Relaxed structures from a DFT study of one Co atom on free-standing graphene with a six-atom hole (one ring) whose 6 rim atoms are replaced by N

They can include metastable forms and reference structures, such as a clean host or a free molecule. Learned potentials proposed many of the starting structures, and made any amorphous part.

A slab (C60CoN6, net moment 1 μB), relaxed in r2SCAN+rVV10:
67
Lattice="14.7285 0 0 -7.3642 12.7552 0 0 0 14" pbc="T T F"
C 3.611 0.722 0.018
C 6.133 0.693 0.017
C 8.619 0.693 0.018
C 11.133 0.718 0.021
Co -0.488 0.855 0.034
N 2.445 1.395 0.02
C 4.886 1.394 0.017
C 7.374 1.398 0.018
C 9.866 1.395 0.02
N 12.316 1.411 0.023
C 2.446 2.75 0.02
N -0.018 2.793 0.027
C 4.899 2.811 0.017
C 7.37 2.819 0.018
C 9.837 2.817 0.021
C 12.284 2.793 0.026
C -1.197 3.512 0.026
C 1.177 3.474 0.02
C 3.665 3.51 0.017
C 6.138 3.525 0.017
C 8.603 3.526 0.019
C 11.066 3.523 0.023
C -1.221 4.931 0.023
C 1.222 4.907 0.018
C 3.68 4.936 0.017
C 6.141 4.947 0.017
C 11.055 4.949 0.022
C 8.597 4.95 0.019
C 0.004 5.644 0.02
C 2.454 5.637 0.017
C -2.452 5.654 0.022
C 4.911 5.657 0.017
C 7.369 5.659 0.018
C 9.823 5.663 0.02
C -2.454 7.077 0.02
C 0.007 7.065 0.019
C 2.465 7.067 0.017
C 4.92 7.08 0.017
C 7.37 7.088 0.018
C 9.82 7.086 0.019
C -3.684 7.793 0.019
C -1.223 7.783 0.019
C 1.236 7.781 0.018
C 3.695 7.789 0.017
C 6.148 7.805 0.017
C 8.59 7.808 0.018
C -3.694 9.218 0.018
C -1.222 9.201 0.018
C 1.241 9.2 0.018
C 3.712 9.219 0.018
C 6.208 9.24 0.019
C 8.539 9.242 0.019
C -2.461 9.915 0.018
C 0.008 9.909 0.018
C 2.479 9.916 0.018
N 7.371 9.908 0.019
C -4.911 9.98 0.018
C 4.931 9.986 0.02
N -4.903 11.323 0.019
C -2.47 11.332 0.017
C 0.009 11.329 0.017
C 2.49 11.334 0.019
N 4.93 11.332 0.022
C -3.744 11.998 0.018
C -1.23 12.033 0.017
C 1.248 12.035 0.018
C 3.76 12.008 0.021

A slab (C60CoN6, net moment 1 μB), relaxed in r2SCAN+rVV10:
67
Lattice="14.7285 0 0 -7.3642 12.7552 0 0 0 14" pbc="T T F"
C 3.602 0.732 6.995
C 6.116 0.707 6.994
C 8.602 0.708 6.995
C 11.123 0.736 6.997
Co 0.498 0.866 7.006
N 2.416 1.427 6.997
C 4.867 1.409 6.995
C 7.359 1.412 6.995
C 9.847 1.409 6.995
N 12.288 1.41 6.998
N 0.025 2.807 6.997
C 2.451 2.809 6.999
C 4.897 2.832 6.996
C 7.364 2.833 6.995
C 9.835 2.825 6.995
C 12.289 2.763 6.995
C -1.169 3.487 6.995
C 1.205 3.528 6.999
C 3.667 3.538 6.998
C 6.129 3.54 6.996
C 8.595 3.54 6.995
C 11.068 3.525 6.994
C -1.215 4.921 6.994
C 1.228 4.946 6.998
C 11.054 4.949 6.994
C 3.679 4.965 6.998
C 6.137 4.964 6.997
C 8.593 4.962 6.995
C -2.448 5.651 6.994
C 0.002 5.658 6.996
C 2.458 5.67 6.998
C 4.91 5.678 6.997
C 7.364 5.673 6.996
C 9.823 5.672 6.994
C -2.459 7.081 6.994
C -0.001 7.08 6.996
C 2.46 7.093 6.997
C 4.914 7.1 6.997
C 7.364 7.103 6.996
C 9.814 7.095 6.995
C -3.69 7.805 6.994
C -1.231 7.796 6.995
C 1.228 7.798 6.997
C 3.69 7.807 6.997
C 6.144 7.822 6.997
C 8.585 7.82 6.996
C -3.706 9.233 6.995
C -1.234 9.215 6.995
C 1.229 9.216 6.996
C 3.7 9.233 6.997
C 6.195 9.255 6.998
C 8.525 9.255 6.997
C -2.473 9.931 6.995
C -0.002 9.924 6.996
C 2.467 9.93 6.997
N 7.362 9.922 6.998
C -4.927 10.002 6.997
C 4.915 9.994 6.998
N -4.925 11.348 6.998
C -2.484 11.349 6.995
C -0.002 11.344 6.995
C 2.478 11.346 6.996
N 4.91 11.338 6.998
C -3.754 12.025 6.996
C -1.243 12.049 6.995
C 1.235 12.048 6.995
C 3.751 12.012 6.997
